Relaxed structures from a DFT study of SiO adsorbed on W(110)

They can include metastable forms and reference structures, such as a clean host or a free molecule. Learned potentials proposed many of the starting structures, and made any amorphous part.

A slab (OSiW64), relaxed in rev-vdW-DF2 with the first 32 atoms held:
66
Lattice="10.9878 0 0 -3.6626 10.3594 0 0 0 22.5" pbc="T T F"
W 0 0 6
W 2.747 0 6
W 5.494 0 6
W 8.241 0 6
W -0.916 2.59 6
W 1.831 2.59 6
W 4.578 2.59 6
W 7.325 2.59 6
W -1.831 5.18 6
W 0.916 5.18 6
W 3.663 5.18 6
W 6.41 5.18 6
W -2.747 7.769 6
W 0 7.769 6
W 2.747 7.769 6
W 5.494 7.769 6
W 0.916 1.295 8.243
W 3.663 1.295 8.243
W 6.41 1.295 8.243
W 9.156 1.295 8.243
W 0 3.885 8.243
W 2.747 3.885 8.243
W 5.494 3.885 8.243
W 8.241 3.885 8.243
W -0.916 6.475 8.243
W 1.831 6.475 8.243
W 4.578 6.475 8.243
W 7.325 6.475 8.243
W -1.831 9.064 8.243
W 0.916 9.064 8.243
W 3.663 9.064 8.243
W 6.41 9.064 8.243
W -0.004 0.009 10.487
W 2.749 0.001 10.492
W 8.244 -0.001 10.484
W 1.822 2.591 10.488
W 4.564 2.577 10.47
W 7.318 2.599 10.515
W 10.055 2.606 10.497
W -1.826 5.184 10.486
W 0.916 5.177 10.487
W 3.667 5.173 10.497
W 6.409 5.169 10.498
W -2.728 7.795 10.453
W 0.012 7.77 10.491
W 2.762 7.759 10.496
W 5.499 7.774 10.485
W 1.839 10.351 10.493
W 6.403 1.22 12.638
W 3.653 1.284 12.642
W 7.412 6.572 12.613
W -1.82 9.075 12.642
W 6.398 9.089 12.649
W 0.906 1.296 12.654
W 9.143 1.292 12.653
W 5.434 3.849 12.689
W -0.035 3.89 12.657
W 2.74 3.872 12.652
W 4.59 6.422 12.734
W -0.878 6.472 12.658
W 1.842 6.461 12.659
W 3.679 9.028 12.661
W 0.912 9.052 12.663
W 8.212 3.882 12.772
O 6.778 3.807 14.345
Si 6.312 5.502 14.584

A slab (OSiW64), relaxed in rev-vdW-DF2 with the first 32 atoms held:
66
Lattice="10.9878 0 0 -3.6626 10.3594 0 0 0 22.5" pbc="T T F"
W 0 0 6
W 2.747 0 6
W 5.494 0 6
W 8.241 0 6
W -0.916 2.59 6
W 1.831 2.59 6
W 4.578 2.59 6
W 7.325 2.59 6
W -1.831 5.18 6
W 0.916 5.18 6
W 3.663 5.18 6
W 6.41 5.18 6
W -2.747 7.769 6
W 0 7.769 6
W 2.747 7.769 6
W 5.494 7.769 6
W 0.916 1.295 8.243
W 3.663 1.295 8.243
W 6.41 1.295 8.243
W 9.156 1.295 8.243
W 0 3.885 8.243
W 2.747 3.885 8.243
W 5.494 3.885 8.243
W 8.241 3.885 8.243
W -0.916 6.475 8.243
W 1.831 6.475 8.243
W 4.578 6.475 8.243
W 7.325 6.475 8.243
W -1.831 9.064 8.243
W 0.916 9.064 8.243
W 3.663 9.064 8.243
W 6.41 9.064 8.243
W 0.005 0.003 10.49
W 2.753 0.009 10.476
W -0.917 2.594 10.483
W 1.827 2.596 10.492
W 4.574 2.584 10.492
W 7.328 2.587 10.488
W 0.908 5.184 10.485
W 3.659 5.181 10.488
W 6.399 5.165 10.47
W 9.135 5.193 10.503
W 0.001 7.775 10.49
W 2.751 7.769 10.483
W 5.514 7.754 10.503
W 8.238 7.766 10.492
W 1.839 10.357 10.492
W 4.585 10.353 10.485
W 9.163 1.295 12.65
W 5.474 3.857 12.636
W 8.235 3.864 12.643
W 1.829 6.481 12.65
W 4.559 6.462 12.643
W 0.913 1.326 12.65
W 3.664 1.297 12.652
W 6.417 1.286 12.656
W -0.01 3.908 12.656
W 2.736 3.888 12.656
W -0.892 6.509 12.662
W -1.816 9.087 12.704
W 0.945 9.072 12.65
W 3.687 9.062 12.656
W 6.434 9.098 12.662
W 7.286 6.419 12.813
Si -2.644 7.914 14.681
O 7.374 6.543 14.798

A slab (OSiW64), relaxed in rev-vdW-DF2 with the first 32 atoms held:
66
Lattice="10.9878 0 0 -3.6626 10.3594 0 0 0 22.5" pbc="T T F"
W 0 0 6
W 2.747 0 6
W 5.494 0 6
W 8.241 0 6
W -0.916 2.59 6
W 1.831 2.59 6
W 4.578 2.59 6
W 7.325 2.59 6
W -1.831 5.18 6
W 0.916 5.18 6
W 3.663 5.18 6
W 6.41 5.18 6
W -2.747 7.769 6
W 0 7.769 6
W 2.747 7.769 6
W 5.494 7.769 6
W 0.916 1.295 8.243
W 3.663 1.295 8.243
W 6.41 1.295 8.243
W 9.156 1.295 8.243
W 0 3.885 8.243
W 2.747 3.885 8.243
W 5.494 3.885 8.243
W 8.241 3.885 8.243
W -0.916 6.475 8.243
W 1.831 6.475 8.243
W 4.578 6.475 8.243
W 7.325 6.475 8.243
W -1.831 9.064 8.243
W 0.916 9.064 8.243
W 3.663 9.064 8.243
W 6.41 9.064 8.243
W 2.726 0.01 10.497
W 5.484 0 10.487
W -0.905 2.594 10.498
W 1.821 2.593 10.515
W 4.58 2.587 10.484
W 7.323 2.583 10.484
W -1.823 5.177 10.497
W 0.923 5.197 10.47
W 3.673 5.175 10.494
W 6.425 5.169 10.496
W -2.745 7.77 10.487
W -0.005 7.777 10.488
W 2.747 7.767 10.493
W 5.498 7.758 10.491
W 4.561 10.332 10.453
W 7.322 10.352 10.486
W 9.094 1.181 12.612
W 6.383 1.297 12.648
W 2.815 3.915 12.638
W 1.838 6.487 12.641
W 3.656 9.05 12.642
W 3.66 1.308 12.653
W 5.533 3.881 12.66
W 8.294 3.891 12.734
W 0.014 3.952 12.689
W -0.905 6.484 12.652
W 4.589 6.482 12.663
W 7.341 6.468 12.659
W 6.424 9.03 12.658
W -1.848 9.095 12.657
W 0.911 9.073 12.654
W 0.909 1.322 12.77
O 0.5 2.697 14.344
Si 9.734 2.574 14.584

A slab (OSiW64), relaxed in rev-vdW-DF2 with the first 32 atoms held:
66
Lattice="10.9878 0 0 -3.6626 10.3594 0 0 0 22.5" pbc="T T F"
W 0 0 6
W 2.747 0 6
W 5.494 0 6
W 8.241 0 6
W -0.916 2.59 6
W 1.831 2.59 6
W 4.578 2.59 6
W 7.325 2.59 6
W -1.831 5.18 6
W 0.916 5.18 6
W 3.663 5.18 6
W 6.41 5.18 6
W -2.747 7.769 6
W 0 7.769 6
W 2.747 7.769 6
W 5.494 7.769 6
W 0.916 1.295 8.243
W 3.663 1.295 8.243
W 6.41 1.295 8.243
W 9.156 1.295 8.243
W 0 3.885 8.243
W 2.747 3.885 8.243
W 5.494 3.885 8.243
W 8.241 3.885 8.243
W -0.916 6.475 8.243
W 1.831 6.475 8.243
W 4.578 6.475 8.243
W 7.325 6.475 8.243
W -1.831 9.064 8.243
W 0.916 9.064 8.243
W 3.663 9.064 8.243
W 6.41 9.064 8.243
W 0.007 0.003 10.495
W 2.763 0.014 10.458
W 1.829 2.596 10.491
W 4.581 2.588 10.493
W 7.331 2.581 10.485
W 10.07 2.591 10.483
W 0.903 5.189 10.496
W 3.656 5.18 10.491
W 6.401 5.16 10.458
W 9.153 5.183 10.492
W -0.004 7.771 10.492
W 2.745 7.771 10.483
W 5.493 7.762 10.495
W 8.215 7.788 10.506
W 4.605 10.341 10.503
W 1.841 10.357 10.485
W 0.924 1.317 12.642
W 3.67 1.295 12.644
W 5.496 3.878 12.644
W 7.293 6.388 12.64
W 4.561 6.459 12.642
W -1.76 9.124 12.64
W 6.414 1.292 12.656
W 9.162 1.306 12.653
W -0.006 3.894 12.661
W 2.747 3.885 12.656
W 8.249 3.857 12.653
W -0.91 6.471 12.697
W 1.82 6.477 12.661
W 0.945 9.066 12.653
W 3.654 9.056 12.653
W 6.369 9.094 12.914
Si 8.069 7.891 14.526
O 6.665 8.884 14.804

A slab (OSiW64), relaxed in rev-vdW-DF2 with the first 32 atoms held:
66
Lattice="10.9878 0 0 -3.6626 10.3594 0 0 0 22.5" pbc="T T F"
W 0 0 6
W 2.747 0 6
W 5.494 0 6
W 8.241 0 6
W -0.916 2.59 6
W 1.831 2.59 6
W 4.578 2.59 6
W 7.325 2.59 6
W -1.831 5.18 6
W 0.916 5.18 6
W 3.663 5.18 6
W 6.41 5.18 6
W -2.747 7.769 6
W 0 7.769 6
W 2.747 7.769 6
W 5.494 7.769 6
W 0.916 1.295 8.243
W 3.663 1.295 8.243
W 6.41 1.295 8.243
W 9.156 1.295 8.243
W 0 3.885 8.243
W 2.747 3.885 8.243
W 5.494 3.885 8.243
W 8.241 3.885 8.243
W -0.916 6.475 8.243
W 1.831 6.475 8.243
W 4.578 6.475 8.243
W 7.325 6.475 8.243
W -1.831 9.064 8.243
W 0.916 9.064 8.243
W 3.663 9.064 8.243
W 6.41 9.064 8.243
W 2.744 0.002 10.481
W 5.5 0.006 10.491
W 8.242 0.007 10.48
W 1.832 2.592 10.492
W 4.578 2.593 10.485
W 7.324 2.59 10.494
W 10.07 2.591 10.495
W -1.831 5.182 10.494
W 0.909 5.176 10.48
W 3.657 5.186 10.502
W 6.411 5.179 10.479
W -0.003 7.762 10.491
W 2.75 7.768 10.501
W 5.486 7.773 10.502
W 8.238 7.769 10.485
W 7.324 10.358 10.492
W 0.903 1.305 12.658
W 3.654 1.299 12.656
W 6.396 1.295 12.659
W 9.143 1.282 12.651
W 0.008 3.902 12.651
W 2.742 3.866 12.651
W 5.485 3.886 12.653
W 8.239 3.886 12.654
W 4.639 6.432 12.683
W -0.92 6.488 12.659
W 1.801 6.463 12.703
W 7.321 6.483 12.653
W -1.837 9.072 12.656
W 0.864 9.102 12.681
W 3.663 9.097 12.703
W 6.426 9.076 12.651
O 3.422 7.294 14.086
Si 2.074 8.241 14.774
